Relaxed structures from a DFT study of a C vacancy near the interface of SiO2 on the polar faces of 4H-SiC

They can include metastable forms and reference structures, such as a clean host or a free molecule. Learned potentials proposed many of the starting structures, and made any amorphous part.

A periodic cell (C90H8O63Si120, charge -4), relaxed in r2SCAN:
281
Lattice="11.0972 0 0 -0.4268 11.089 0 -0.8096 0.6209 25.9901" pbc="T T T"
C 4.056 4.656 0.481
C 4.93 1.656 0.629
C 3.166 7.655 0.617
C 7.96 1.075 0.727
C 1.891 2.407 0.738
C 0.975 5.319 0.726
C 6.161 6.883 0.685
C 8.275 9.051 0.693
C 10.848 0.126 0.751
C 10.004 3.086 0.759
C 7.019 3.918 0.772
C 9.178 6.09 0.802
C 0.178 8.311 0.796
C 5.299 9.835 0.773
C 2.31 10.59 0.754
Si 3.627 2.922 1.224
Si 2.766 5.875 1.176
Si 6.582 2.2 1.349
Si 5.719 5.155 1.301
Si 4.878 8.101 1.338
Si 1.888 8.842 1.338
Si 7.031 10.344 1.282
Si 1.441 0.698 1.382
Si 0.6 3.583 1.382
Si 8.729 4.339 1.374
Si -0.23 6.606 1.433
Si 7.847 7.347 1.351
Si 9.975 9.524 1.378
Si 4.032 11.067 1.356
Si 9.648 1.389 1.489
C 2.744 5.852 3.119
C 6.578 2.164 3.222
C 3.605 2.911 3.156
C 0.606 3.625 3.25
C 8.726 4.366 3.247
C 5.716 5.128 3.192
C 7.864 7.328 3.229
C 4.866 8.09 3.213
C 1.896 8.813 3.221
C 7.023 10.315 3.188
C 4.027 11.053 3.229
C 1.461 0.675 3.255
C 9.582 1.404 3.321
C -0.237 6.589 3.277
C 9.989 9.539 3.257
Si 6.167 0.436 3.849
Si 5.299 3.395 3.827
Si 2.319 4.138 3.814
Si 4.434 6.356 3.805
Si 1.485 7.072 3.84
Si 6.575 8.585 3.826
Si 3.171 1.183 3.852
Si 0.193 1.906 3.883
Si 8.281 2.635 3.882
Si 10.438 4.854 3.879
Si 7.427 5.598 3.851
Si 9.57 7.814 3.881
Si 3.596 9.321 3.858
Si 0.614 10.035 3.874
Si 8.704 10.771 3.887
C 6.152 0.413 5.744
C 5.293 3.376 5.733
C 2.326 4.118 5.725
C 7.425 5.592 5.742
C 4.436 6.338 5.72
C 1.475 7.066 5.735
C 6.572 8.556 5.733
C 3.167 1.166 5.751
C 0.183 1.892 5.772
C 8.281 2.631 5.76
C 10.425 4.845 5.76
C 9.565 7.803 5.765
C 3.589 9.297 5.751
C 0.602 10.022 5.767
C 8.705 10.75 5.772
Si 1.463 0.666 6.391
Si 9.562 1.394 6.376
Si 6.571 2.137 6.369
Si 3.594 2.887 6.38
Si 0.624 3.622 6.372
Si 8.71 4.358 6.369
Si 5.711 5.107 6.356
Si 2.743 5.839 6.375
Si -0.234 6.573 6.366
Si 7.845 7.324 6.364
Si 4.865 8.064 6.369
Si 1.889 8.79 6.381
Si 9.991 9.528 6.395
Si 6.993 10.276 6.393
Si 4.018 11.022 6.385
C 6.57 2.136 8.247
C 8.717 4.362 8.249
C 5.709 5.12 8.241
C -0.233 6.582 8.244
C 7.84 7.338 8.242
C 1.456 0.674 8.274
C 9.559 1.396 8.25
C 3.594 2.892 8.273
C 0.629 3.626 8.253
C 2.741 5.843 8.274
C 4.863 8.073 8.267
C 1.884 8.789 8.264
C 9.987 9.537 8.28
C 6.988 10.287 8.287
C 4.011 11.029 8.275
Si 6.975 3.866 8.838
Si 9.142 6.12 8.831
Si 7.856 0.925 8.916
Si 4.87 1.665 8.929
Si 1.898 2.396 8.928
Si 10.025 3.107 8.852
Si 4.017 4.611 8.921
Si 1.037 5.345 8.909
Si 6.137 6.843 8.899
Si 3.167 7.566 8.919
Si 0.175 8.303 8.901
Si 8.268 9.056 8.911
Si 5.275 9.799 8.939
Si 2.303 10.518 8.897
Si -0.683 11.269 8.908
C 10.041 3.097 10.713
C 6.974 3.868 10.69
C 9.137 6.129 10.68
C 7.865 0.934 10.828
C 4.88 1.683 10.816
C 1.904 2.393 10.83
C 4.024 4.613 10.817
C 1.036 5.338 10.821
C 6.133 6.852 10.798
C 3.166 7.564 10.825
C 0.16 8.291 10.788
C 8.254 9.06 10.805
C 5.256 9.813 10.848
C 2.277 10.5 10.751
C -0.691 11.271 10.792
Si 8.722 4.36 11.107
Si 1.466 0.644 11.424
Si 5.749 5.108 11.401
Si -0.277 6.557 11.402
Si 7.849 7.314 11.4
Si 1.868 8.789 11.428
Si 9.979 9.545 11.4
Si 9.582 1.422 11.461
Si 6.591 2.175 11.453
Si 3.606 2.885 11.53
Si 0.608 3.603 11.46
Si 2.756 5.834 11.463
Si 4.856 8.092 11.496
Si 6.965 10.302 11.462
Si 3.924 11.072 11.51
C 8.751 4.349 12.831
C 1.529 0.569 13.245
C 5.814 5.108 13.288
C -0.314 6.506 13.305
C 7.864 7.286 13.301
C 1.8 8.701 13.294
C 9.962 9.541 13.269
C 6.94 10.322 13.347
C 9.623 1.447 13.449
C 6.673 2.234 13.378
C 3.646 2.869 13.426
C 0.594 3.587 13.408
C 2.775 5.813 13.371
C 4.856 8.088 13.447
Si 7.635 5.442 13.802
Si 9.567 7.803 13.846
Si 3.703 0.551 13.862
Si 8.383 2.881 13.876
Si 5.341 3.41 13.93
Si 10.214 4.767 13.852
Si 4.527 6.307 13.941
Si 1.395 7.005 13.902
Si 0.592 10.005 13.862
Si 8.686 10.789 13.928
Si 6.079 0.559 14.049
Si 0.342 1.801 13.973
Si 2.317 4.088 14.017
Si 6.602 8.566 13.975
Si 3.408 9.234 14.149
C 8.735 4.402 15.151
H 1.238 7.025 15.358
O 3.153 0.826 15.512
O 9.511 7.929 15.489
O 0.678 10.156 15.521
O 0.589 1.629 15.647
O 5.53 3.596 15.585
O 4.748 6.121 15.591
O 6.963 8.579 15.62
O 8.737 10.519 15.568
O 6.37 0.471 15.665
O 2.059 4.388 15.66
O 3.189 8.685 15.727
Si 1.707 0.474 16.119
Si 8.473 9.013 16.115
H 8.72 4.437 16.238
Si 5.184 4.858 16.516
H 10.505 1.709 17.063
Si 2.413 4.997 17.109
Si 6.276 0.773 17.206
Si 3.019 8.108 17.204
O 2.406 6.605 17.254
O 7.46 1.841 17.471
O 3.909 4.479 17.456
O 4.909 1.496 17.74
O 6.285 5.223 17.657
O 8.748 8.972 17.693
O 1.361 11.437 17.757
O 10.087 1.533 17.923
O 4.506 8.138 17.859
O 6.032 10.417 17.959
O 2.035 8.97 18.177
O 1.495 4.403 18.314
Si 8.709 2.173 18.414
O 8.848 3.796 18.547
Si 5.558 9.038 18.67
O 8.99 6.515 18.751
Si 8.402 8.021 18.939
Si 1.507 10.307 18.919
O 6.788 8.051 19.049
Si 4.583 2.19 19.164
Si 5.905 5.01 19.251
O 3.015 2.525 19.384
O 5.484 3.472 19.495
Si 8.752 5.094 19.507
O 0.072 10.114 19.65
Si 1.884 3.628 19.687
H 4.879 5.931 19.729
O 8.293 1.469 19.813
O 7.261 5.204 20.125
O 4.866 9.473 20.057
O 2.54 10.65 20.157
O 5.046 1.097 20.256
O 0.525 2.955 20.267
O 9.048 8.669 20.261
O 9.834 4.891 20.687
Si 4.084 10.728 20.682
Si -0.977 9.741 20.819
O 2.424 4.643 20.866
Si 8.706 1.188 21.337
Si -0.504 3.616 21.35
O 9.302 11.017 21.388
O 1.06 6.702 21.735
O 9.519 2.517 21.799
O -0.188 9.03 22.038
O 7.35 0.947 22.206
Si 1.674 5.262 22.175
O 4.525 10.679 22.239
O 0.441 4.234 22.529
Si 0.217 7.649 22.751
Si 5.621 11.549 23.082
O 9.976 6.828 23.19
O 2.565 5.543 23.484
O 5.201 1.602 23.805
O 1.172 7.933 24.022
O 8.869 4.485 24.058
O 4.116 3.725 24.193
O 2.614 1.609 24.343
O 9.752 2.048 24.321
O 5.085 6.024 24.284
O 3.941 8.22 24.259
O 6.67 8.284 24.252
O 2.373 10.146 24.314
O 8.701 10.402 24.306
O 6.164 10.688 24.312
O -0.005 11.264 24.32
Si 9.599 5.905 24.47
Si 3.693 5.199 24.615
Si 4.064 2.234 24.754
Si 5.322 7.542 24.823
Si 2.448 8.597 24.777
Si 7.317 9.696 24.845
Si 1.493 11.349 24.913
Si 9.629 11.644 24.898
Si 8.786 3.158 25.041
O 7.42 2.203 25.294
O -0.082 5.709 25.269
O 8.544 6.789 25.333
H 0.999 3.041 25.634
H 6.246 4.521 25.668
H -0.656 8.886 25.691
H 4.454 10.471 25.672

A periodic cell (C90H8O63Si120, charge -3, net moment 1 μB), relaxed in r2SCAN:
281
Lattice="11.0972 0 0 -0.4268 11.089 0 -0.8096 0.6209 25.9901" pbc="T T T"
C 4.054 4.649 0.487
C 4.927 1.647 0.632
C 3.163 7.643 0.617
C 7.957 1.064 0.727
C 1.884 2.397 0.741
C 0.969 5.312 0.722
C 6.155 6.876 0.689
C 8.271 9.042 0.693
C 10.845 0.119 0.753
C 10.003 3.074 0.767
C 7.021 3.907 0.769
C 9.176 6.081 0.801
C 0.175 8.302 0.793
C 5.296 9.829 0.772
C 2.309 10.578 0.75
Si 3.622 2.913 1.225
Si 2.754 5.867 1.171
Si 6.584 2.192 1.346
Si 5.724 5.144 1.296
Si 7.846 7.337 1.349
Si 4.873 8.096 1.333
Si 1.886 8.833 1.336
Si 7.027 10.336 1.273
Si 1.444 0.683 1.378
Si 0.598 3.581 1.379
Si 8.728 4.331 1.377
Si -0.233 6.598 1.429
Si 9.974 9.514 1.376
Si 4.028 11.058 1.355
Si 9.639 1.381 1.489
C 2.742 5.851 3.115
C 6.579 2.162 3.222
C 3.606 2.909 3.152
C 0.606 3.621 3.248
C 8.724 4.365 3.248
C 5.717 5.124 3.188
C 7.864 7.327 3.227
C 4.865 8.085 3.209
C 1.894 8.812 3.219
C 7.022 10.317 3.183
C 4.026 11.048 3.227
C 1.46 0.675 3.251
C 9.584 1.399 3.319
C -0.236 6.584 3.275
C 9.988 9.533 3.253
Si 5.298 3.396 3.831
Si 2.322 4.136 3.814
Si 4.435 6.353 3.812
Si 1.484 7.075 3.841
Si 6.576 8.583 3.828
Si 6.164 0.437 3.852
Si 3.171 1.184 3.85
Si 0.195 1.905 3.894
Si 8.284 2.637 3.882
Si 10.436 4.853 3.882
Si 7.427 5.601 3.851
Si 9.57 7.813 3.882
Si 3.595 9.319 3.858
Si 0.611 10.035 3.874
Si 8.707 10.766 3.89
C 6.154 0.422 5.741
C 3.169 1.177 5.746
C 5.297 3.386 5.731
C 2.328 4.129 5.721
C 7.427 5.601 5.738
C 4.438 6.348 5.718
C 1.477 7.074 5.732
C 6.574 8.569 5.729
C 3.591 9.307 5.748
C 0.185 1.901 5.773
C 8.284 2.639 5.757
C 10.428 4.853 5.758
C 9.568 7.811 5.763
C 0.604 10.031 5.763
C 8.707 10.758 5.77
Si 1.464 0.675 6.394
Si 9.564 1.401 6.38
Si 6.574 2.145 6.371
Si 3.596 2.897 6.381
Si 0.625 3.63 6.376
Si 8.713 4.366 6.371
Si 5.713 5.116 6.359
Si 2.746 5.847 6.378
Si -0.232 6.581 6.368
Si 7.847 7.333 6.365
Si 4.866 8.073 6.372
Si 1.89 8.798 6.382
Si 9.993 9.536 6.397
Si 6.996 10.285 6.396
Si 4.021 11.031 6.386
C 9.561 1.399 8.248
C 6.572 2.139 8.243
C 8.717 4.366 8.244
C 5.71 5.123 8.238
C -0.231 6.585 8.241
C 7.84 7.342 8.237
C 1.458 0.677 8.271
C 3.595 2.896 8.268
C 0.63 3.631 8.251
C 2.742 5.847 8.271
C 4.864 8.077 8.264
C 1.885 8.793 8.26
C 9.988 9.541 8.276
C 6.989 10.291 8.284
C 4.012 11.033 8.271
Si 6.976 3.869 8.841
Si 9.142 6.123 8.831
Si 7.858 0.929 8.919
Si 4.87 1.669 8.929
Si 1.899 2.4 8.93
Si 10.026 3.111 8.854
Si 4.017 4.614 8.922
Si 1.037 5.348 8.914
Si 6.139 6.846 8.9
Si 3.168 7.57 8.922
Si 0.176 8.306 8.902
Si 8.269 9.059 8.912
Si 5.276 9.802 8.941
Si 2.304 10.521 8.899
Si -0.681 11.272 8.909
C 10.042 3.098 10.71
C 6.975 3.869 10.687
C 9.137 6.131 10.676
C 2.278 10.501 10.748
C 7.865 0.936 10.826
C 4.88 1.686 10.813
C 1.905 2.394 10.827
C 4.024 4.614 10.814
C 1.036 5.34 10.819
C 6.133 6.854 10.794
C 3.167 7.565 10.823
C 0.16 8.292 10.785
C 8.255 9.062 10.802
C 5.257 9.815 10.845
C -0.691 11.273 10.789
Si 8.722 4.362 11.108
Si 1.468 0.646 11.425
Si 5.749 5.11 11.402
Si -0.277 6.559 11.404
Si 7.849 7.316 11.401
Si 1.868 8.79 11.43
Si 9.98 9.547 11.401
Si 9.583 1.424 11.463
Si 6.592 2.177 11.455
Si 3.607 2.887 11.531
Si 0.609 3.605 11.462
Si 2.756 5.835 11.465
Si 4.857 8.094 11.498
Si 6.965 10.304 11.463
Si 3.925 11.074 11.512
C 8.752 4.352 12.83
C 1.53 0.572 13.243
C 5.814 5.111 13.285
C -0.314 6.509 13.303
C 7.864 7.289 13.298
C 1.8 8.703 13.292
C 9.962 9.544 13.266
C 6.939 10.325 13.345
C 9.624 1.45 13.446
C 6.674 2.237 13.376
C 3.646 2.871 13.423
C 0.594 3.59 13.406
C 2.776 5.815 13.37
C 4.856 8.091 13.445
Si 7.635 5.445 13.801
Si 9.567 7.806 13.846
Si 3.701 0.556 13.866
Si 8.384 2.884 13.876
Si 5.342 3.413 13.931
Si 10.214 4.769 13.852
Si 4.528 6.31 13.943
Si 1.395 7.007 13.903
Si 0.592 10.008 13.861
Si 8.686 10.792 13.928
Si 0.343 1.804 13.974
Si 2.317 4.09 14.019
Si 6.602 8.569 13.976
Si 6.078 0.563 14.05
Si 3.406 9.236 14.152
C 8.734 4.406 15.15
H 1.237 7.029 15.358
O 3.151 0.831 15.511
O 9.512 7.933 15.487
O 0.679 10.159 15.518
O 0.588 1.63 15.645
O 5.531 3.6 15.583
O 4.751 6.124 15.589
O 6.964 8.582 15.617
O 8.738 10.523 15.566
O 6.366 0.471 15.663
O 2.059 4.39 15.658
O 3.189 8.686 15.726
Si 1.706 0.476 16.121
Si 8.474 9.016 16.117
H 8.718 4.442 16.236
Si 5.185 4.86 16.517
H 10.506 1.706 17.07
Si 2.413 4.998 17.11
Si 6.279 0.773 17.207
O 2.407 6.606 17.249
Si 3.019 8.11 17.205
O 7.466 1.839 17.464
O 3.91 4.479 17.454
O 4.915 1.494 17.745
O 6.286 5.225 17.657
O 8.75 8.975 17.693
O 1.358 11.439 17.758
O 10.091 1.535 17.932
O 4.504 8.143 17.861
O 6.038 10.417 17.957
O 2.032 8.972 18.175
O 1.497 4.404 18.316
Si 8.71 2.175 18.413
O 8.847 3.798 18.546
Si 5.561 9.039 18.67
O 8.996 6.518 18.75
Si 8.403 8.022 18.937
Si 1.508 10.309 18.919
O 6.79 8.05 19.046
Si 4.588 2.193 19.168
Si 5.907 5.014 19.252
O 3.018 2.525 19.386
O 5.487 3.476 19.498
Si 8.753 5.097 19.504
Si 1.886 3.626 19.685
H 4.879 5.935 19.728
O 0.076 10.115 19.657
O 8.29 1.473 19.814
O 7.263 5.21 20.125
O 4.877 9.479 20.061
O 2.544 10.652 20.155
O 5.048 1.104 20.266
O 0.528 2.953 20.27
O 9.047 8.67 20.262
O 9.835 4.891 20.687
Si 4.087 10.731 20.679
Si -0.979 9.743 20.818
O 2.424 4.641 20.869
Si 8.708 1.19 21.333
Si -0.504 3.615 21.346
O 9.301 11.019 21.393
O 1.059 6.703 21.738
O 9.52 2.517 21.806
O -0.198 9.031 22.047
O 7.356 0.947 22.215
Si 1.669 5.26 22.172
O 4.52 10.681 22.242
O 0.436 4.236 22.533
Si 0.208 7.646 22.746
Si 5.623 11.545 23.075
O 9.971 6.818 23.191
O 2.559 5.545 23.488
O 5.213 1.598 23.817
O 1.155 7.924 24.03
O 8.851 4.477 24.074
O 4.101 3.717 24.204
O 2.618 1.595 24.347
O 9.76 2.045 24.327
O 5.086 6.009 24.297
O 3.935 8.201 24.261
O 6.668 8.273 24.262
O 2.375 10.131 24.32
O 8.702 10.393 24.318
O 6.161 10.68 24.312
O -0.006 11.254 24.323
Si 9.594 5.897 24.466
Si 3.685 5.194 24.61
Si 4.067 2.223 24.75
Si 5.319 7.531 24.821
Si 2.441 8.579 24.77
Si 7.313 9.689 24.84
Si 1.493 11.335 24.906
Si 9.629 11.637 24.894
Si 8.789 3.146 25.042
O 7.429 2.179 25.305
O -0.09 5.692 25.272
O 8.543 6.782 25.336
H 0.992 3.03 25.637
H 6.246 4.512 25.665
H -0.658 8.878 25.688
H 4.452 10.462 25.67

A periodic cell (C90H8O63Si120, charge -1, net moment 1 μB), relaxed in r2SCAN:
281
Lattice="11.0972 0 0 -0.4268 11.089 0 -0.8096 0.6209 25.9901" pbc="T T T"
C 4.058 4.646 0.499
C 4.934 1.647 0.649
C 3.169 7.64 0.621
C 7.962 1.054 0.738
C 0.972 5.314 0.728
C 6.157 6.876 0.694
C 8.275 9.042 0.696
C 10.851 0.128 0.76
C 1.887 2.396 0.761
C 10.014 3.065 0.783
C 7.035 3.905 0.773
C 9.185 6.083 0.813
C 0.185 8.305 0.801
C 5.305 9.831 0.782
C 2.318 10.576 0.758
Si 3.627 2.912 1.238
Si 2.754 5.868 1.171
Si 5.738 5.143 1.291
Si 4.878 8.1 1.332
Si 1.898 8.834 1.345
Si 7.035 10.335 1.274
Si 1.461 0.676 1.383
Si 6.599 2.19 1.35
Si 0.607 3.593 1.387
Si 8.74 4.333 1.39
Si -0.223 6.601 1.437
Si 7.854 7.336 1.351
Si 9.985 9.515 1.377
Si 4.035 11.057 1.366
Si 9.636 1.38 1.497
C 2.757 5.862 3.125
C 6.602 2.169 3.235
C 3.627 2.916 3.163
C 5.734 5.129 3.191
C 7.882 7.337 3.232
C 4.884 8.09 3.215
C 1.913 8.823 3.232
C 7.041 10.329 3.192
C 4.042 11.053 3.242
C 1.476 0.685 3.261
C 9.611 1.405 3.33
C 0.626 3.625 3.263
C 8.744 4.375 3.26
C -0.213 6.59 3.288
C 10.008 9.539 3.258
Si 5.318 3.406 3.847
Si 2.348 4.145 3.826
Si 4.456 6.359 3.828
Si 6.598 8.588 3.842
Si 6.179 0.447 3.867
Si 3.193 1.196 3.864
Si 0.221 1.912 3.929
Si 8.309 2.651 3.893
Si 10.454 4.862 3.896
Si 7.445 5.612 3.857
Si 1.506 7.092 3.859
Si 9.59 7.822 3.893
Si 3.615 9.325 3.873
Si 0.628 10.044 3.888
Si 8.735 10.768 3.904
C 5.326 3.403 5.743
C 2.355 4.149 5.734
C 7.454 5.616 5.745
C 4.466 6.366 5.73
C 6.602 8.586 5.738
C 6.184 0.439 5.756
C 3.198 1.194 5.763
C 0.219 1.915 5.801
C 8.315 2.653 5.768
C 10.459 4.871 5.772
C 1.508 7.099 5.754
C 9.597 7.827 5.772
C 3.621 9.326 5.765
C 0.637 10.05 5.781
C 8.738 10.774 5.781
Si 1.502 0.686 6.426
Si 9.595 1.415 6.396
Si 6.603 2.161 6.383
Si 3.625 2.917 6.394
Si 0.655 3.649 6.393
Si 8.744 4.383 6.379
Si 5.742 5.134 6.37
Si 2.776 5.868 6.395
Si -0.201 6.602 6.384
Si 7.877 7.348 6.372
Si 4.897 8.089 6.386
Si 1.925 8.825 6.413
Si 10.026 9.552 6.41
Si 7.028 10.299 6.407
Si 4.052 11.049 6.407
C 8.753 4.385 8.249
C 5.741 5.141 8.249
C 7.877 7.356 8.243
C 1.509 0.688 8.316
C 9.599 1.414 8.262
C 6.607 2.159 8.255
C 3.628 2.915 8.282
C 0.664 3.651 8.267
C 2.776 5.869 8.29
C -0.192 6.61 8.256
C 4.901 8.092 8.276
C 1.933 8.831 8.304
C 10.034 9.558 8.287
C 7.033 10.304 8.292
C 4.06 11.052 8.297
Si 7.013 3.892 8.843
Si 9.182 6.142 8.84
Si 7.894 0.943 8.924
Si 4.907 1.69 8.941
Si 1.932 2.423 8.945
Si 10.058 3.13 8.862
Si 4.05 4.633 8.935
Si 1.071 5.371 8.927
Si 6.176 6.862 8.911
Si 3.207 7.593 8.946
Si 0.225 8.331 8.926
Si 8.318 9.069 8.912
Si -0.64 11.288 8.926
Si 5.324 9.814 8.953
Si 2.379 10.554 8.981
C 10.07 3.117 10.719
C 7.015 3.901 10.686
C 9.185 6.149 10.685
C 7.899 0.947 10.828
C 4.926 1.739 10.827
C 1.93 2.427 10.847
C 4.051 4.638 10.838
C 1.068 5.363 10.832
C 6.174 6.867 10.806
C 3.21 7.593 10.849
C 0.228 8.327 10.812
C 8.327 9.061 10.795
C 5.336 9.816 10.843
C -0.643 11.293 10.81
C 2.407 10.565 10.89
Si 8.757 4.386 11.116
Si 1.505 0.686 11.443
Si 6.635 2.219 11.441
Si 5.783 5.126 11.413
Si -0.234 6.589 11.417
Si 7.895 7.322 11.404
Si 10.036 9.562 11.414
Si 7.05 10.287 11.439
Si 9.606 1.444 11.466
Si 3.628 2.917 11.522
Si 0.623 3.636 11.473
Si 2.779 5.866 11.478
Si 4.905 8.11 11.512
Si 1.937 8.835 11.477
Si 4.18 11.158 11.647
C 8.752 4.358 12.838
C 1.436 0.666 13.287
C 5.814 5.103 13.297
C -0.281 6.54 13.314
C 7.902 7.281 13.299
C 1.866 8.784 13.342
C 10.013 9.562 13.281
C 7.063 10.266 13.319
C 9.583 1.466 13.443
C 6.645 2.218 13.359
C 0.572 3.625 13.42
C 2.783 5.85 13.379
C 3.6 2.889 13.48
C 4.896 8.101 13.457
Si 6.131 0.415 13.725
Si 7.641 5.45 13.813
Si 3.172 1.001 13.942
Si 8.359 2.895 13.888
Si 10.206 4.803 13.865
Si 4.537 6.328 13.949
Si 1.424 7.064 13.925
Si 9.598 7.821 13.858
Si 0.607 10.035 13.907
Si 8.733 10.788 13.942
Si 0.223 1.875 14.014
Si 5.349 3.412 13.967
Si 6.653 8.54 13.975
Si 2.266 4.163 14.051
Si 3.481 9.302 14.237
C 8.729 4.421 15.16
O 5.852 0.46 15.374
H 1.254 7.079 15.374
O 9.547 7.955 15.492
O 2.927 1.073 15.604
O 5.518 3.62 15.608
O 4.725 6.146 15.587
O 6.995 8.569 15.611
O 0.661 10.213 15.557
O 8.732 10.533 15.58
O 0.397 1.654 15.683
O 1.981 4.421 15.67
O 3.208 8.726 15.778
Si 8.493 9.017 16.134
Si 1.526 0.55 16.231
H 8.708 4.459 16.246
Si 5.144 4.894 16.532
Si 6.087 0.673 16.962
H 10.336 1.681 17.05
Si 2.348 5.014 17.131
O 7.375 1.633 17.213
O 2.307 6.62 17.244
Si 2.965 8.1 17.236
O 3.853 4.502 17.434
O 4.821 1.414 17.676
O 6.224 5.292 17.666
O 8.766 8.956 17.705
O 5.883 10.298 17.661
O 1.229 11.47 17.837
O 9.938 1.488 17.914
O 4.426 8.025 17.925
O 1.984 9.005 18.158
Si 8.499 2.069 18.3
O 1.445 4.398 18.327
O 8.589 3.7 18.44
O 8.905 6.428 18.643
Si 5.516 9.006 18.581
Si 8.375 7.946 18.9
O 6.764 8.054 18.977
Si 1.444 10.298 18.958
Si 4.562 2.155 19.094
O 3.007 2.524 19.324
Si 5.856 4.989 19.251
O 5.507 3.417 19.356
Si 8.657 5.006 19.405
O 8.082 1.392 19.72
Si 1.861 3.589 19.674
O 0.022 10.055 19.677
H 4.797 5.84 19.783
O 4.906 9.55 19.966
O 7.213 5.186 20.122
O 5.002 1.11 20.237
O 0.531 2.859 20.244
O 2.508 10.628 20.164
O 9.046 8.512 20.25
O 9.804 4.773 20.517
Si 4.065 10.732 20.643
Si 10.04 9.66 20.805
O 2.381 4.594 20.874
Si 8.596 1.127 21.224
Si -0.553 3.533 21.256
O 9.153 10.926 21.288
O 9.457 2.43 21.687
O 1.038 6.678 21.749
O -0.263 9.014 22.067
O 7.293 0.924 22.181
Si 1.603 5.209 22.163
O 4.485 10.652 22.211
O 0.335 4.203 22.466
Si 0.19 7.633 22.747
Si 5.586 11.506 23.053
O 9.963 6.792 23.2
O 2.491 5.453 23.502
O 5.192 1.55 23.831
O 1.152 7.925 24.026
O 8.819 4.475 24.104
O 4.143 3.71 24.234
O 9.764 2.052 24.312
O 5.048 6.014 24.294
O 3.935 8.214 24.265
O 6.677 8.251 24.279
O 2.375 10.137 24.332
O 8.7 10.397 24.331
O 6.148 10.649 24.291
O -0.006 11.255 24.332
O 2.607 1.612 24.376
Si 9.588 5.886 24.476
Si 3.661 5.178 24.599
Si 4.072 2.214 24.758
Si 5.312 7.529 24.817
Si 2.437 8.581 24.762
Si 7.31 9.682 24.833
Si 1.492 11.341 24.908
Si 9.627 11.645 24.886
Si 8.794 3.135 25.048
O 7.443 2.152 25.326
O -0.093 5.677 25.286
O 8.555 6.784 25.355
H 0.996 3.029 25.656
H 6.256 4.511 25.669
H -0.642 8.879 25.695
H 4.464 10.466 25.68
